Relaxed surfaces of TlF2OH (R3m)

Miller indices refer to the conventional cell with roughly a = 3.9 Å, c = 16.0 Å. A slab's termination, or an adsorbate's site, needn't be the most stable one. Unless it was free, the lattice is the bulk crystal's, which may come from another functional.

A (11-20) slab (12 F, 6 H, 6 O and 6 Tl atoms), relaxed in r2SCAN+rVV10 with the first 10 atoms held:
30
Lattice="5.8423 0 0 -2.3946 6.0196 0 0 0 23.7508" pbc="T T F"
F 4.412 1.755 10.94
O -0.788 4.335 10.94
H 0.175 4.718 10.94
F 1.444 5.223 10.94
Tl 3.431 6.013 10.94
O 0.409 1.325 12.81
H 1.373 1.708 12.81
F 2.642 2.213 12.81
Tl 4.628 3.003 12.81
F 3.215 4.765 12.81
F 2.08 5.687 6.553
F -0.14 2.299 7.062
Tl 0.395 0.256 7.445
H 0.52 5.205 7.379
O -0.337 5.037 7.836
F 3.263 1.949 8.529
Tl -0.943 3.165 9.021
F 3.163 4.776 9.013
O 0.755 1.446 9.422
H 1.72 1.667 9.351
O -0.443 4.456 14.328
H 0.522 4.676 14.399
Tl 0.254 0.155 14.73
F 4.36 1.766 14.738
F 2.065 4.959 15.221
O 0.861 2.027 15.914
Tl -0.802 3.266 16.305
H 1.717 2.195 16.371
F -1.337 5.309 16.689
F 3.277 2.677 17.198

A (10-14) slab (24 F, 12 H, 12 O and 12 Tl atoms), relaxed in r2SCAN+rVV10 with the first 26 atoms held:
60
Lattice="6.9371 0 0 0 7.4806 0 0 0 29.609" pbc="T T F"
F 1.216 0 12.27
F 1.216 3.74 12.27
F 3.716 0 13.041
F 3.716 3.74 13.041
H 0.148 0 13.12
H 0.148 3.74 13.12
Tl 4.906 1.87 13.473
Tl 4.906 5.61 13.473
O 6.273 0 13.766
O 6.273 3.74 13.766
F 3.233 1.87 14.805
F 3.233 5.61 14.805
F 5.733 1.87 15.576
F 5.733 5.61 15.576
H 2.164 1.87 15.655
H 2.164 5.61 15.655
Tl 6.923 0 16.008
Tl 6.923 3.74 16.008
O 1.353 1.87 16.3
O 1.353 5.61 16.3
F 5.25 0 17.339
F 5.25 3.74 17.339
F 0.812 0 18.11
F 0.812 3.74 18.11
H 4.181 0 18.19
H 4.181 3.74 18.19
F 0.336 4.311 7.184
F 2.495 1.729 7.299
F 0.097 0.341 7.696
H 2.79 0.359 8.185
Tl 0.76 2.376 8.244
H 3.153 3.705 8.244
Tl 0.931 5.939 8.487
O 2.435 3.981 8.837
O 2.785 7.027 8.754
F 5.905 2.592 9.257
F 5.969 5.669 9.336
F 1.658 1.79 10.259
H 4.992 1.991 10.507
H 5.024 5.618 10.524
F 1.525 5.616 10.622
Tl 2.88 7.451 10.942
Tl 2.872 3.746 10.965
O 4.277 1.875 11.187
O 4.295 5.603 11.222
Tl 1.972 1.875 18.638
Tl 1.963 5.603 18.639
O 3.348 3.738 18.785
O 3.382 7.48 18.883
F 0.212 1.851 19.79
F 0.202 5.639 19.792
H 6.092 1.845 20.751
F 2.682 2.09 20.795
F 2.682 5.396 20.784
H 6.09 5.606 20.762
Tl 4.285 3.728 20.851
Tl 4.031 7.467 21.083
O 5.239 1.871 21.297
O 5.239 5.576 21.311
F 3.208 7.469 22.912
